Relaxed point defects in Al5Ge (Cmmm)

Each is one defect in a periodic cell, named by the atoms that it adds and removes. Nearby atoms may have rearranged, and its site needn't be the most stable one. Unless it was free, the lattice is the bulk crystal's, which may come from another functional.

One Ge vacancy (Al45Ge8), relaxed in r2SCAN:
53
Lattice="5.9966 -6.0533 -4.0269 11.9932 0 -8.0537 11.9932 0 4.0269" pbc="T T T"
Al 11.992 -4.005 -8.051
Al 15.994 -4.018 -8.058
Al 19.98 -4.033 -8.094
Al 14.001 -2.02 -8.013
Al 17.987 -2.035 -8.05
Al 12.079 0 -7.953
Al 17.982 -3.999 -6.053
Al 21.986 -4.007 -6.051
Al 19.997 -2.053 -6.053
Al 10.002 -3.999 -6.028
Al 13.992 -4.019 -6.04
Al 25.977 -4.001 -6.028
Al 12.031 -2.03 -6.041
Al 15.953 -2.03 -6.04
Al 23.988 -2.047 -6.03
Ge 9.934 0 -6.028
Al 13.983 -2.02 -4.067
Al 12.068 0 -4.125
Al 15.905 0 -4.128
Al 8.004 -4.033 -3.986
Al 11.99 -4.018 -4.023
Al 15.992 -4.005 -4.03
Al 19.989 -3.992 -4.027
Al 5.995 -2.048 -4.024
Al 9.997 -2.035 -4.031
Al 17.984 -2.042 -4.029
Al 21.993 -2.042 -4.025
Al 7.957 0 -4.028
Al 19.989 0 -4.027
Ge 9.998 0 -2.066
Al 6.034 -4.023 -2.014
Al 9.957 -4.023 -2.013
Al 14 -4.001 -2.026
Al 17.992 -4.007 -2.003
Al 4.006 -2.054 -2.001
Al 11.985 -2.054 -2.026
Al 19.981 -2.053 -2.001
Al 7.995 -2.034 -2.013
Al 15.989 -2.047 -2.024
Ge 5.992 0 -1.961
Ge 13.978 0 -1.981
Ge 17.961 0 -2.035
Al 11.988 -4.011 -0.002
Al 15.997 -4.011 0.002
Al 13.992 -2.061 0
Al 9.995 -2.048 -0.003
Al 8.034 0 0.001
Al 11.987 0 -0.01
Al 15.997 0 0.01
Al 3.922 0 0.098
Ge 6.057 0 2.001
Ge 10.024 0 2.035
Ge 14.006 0 1.981
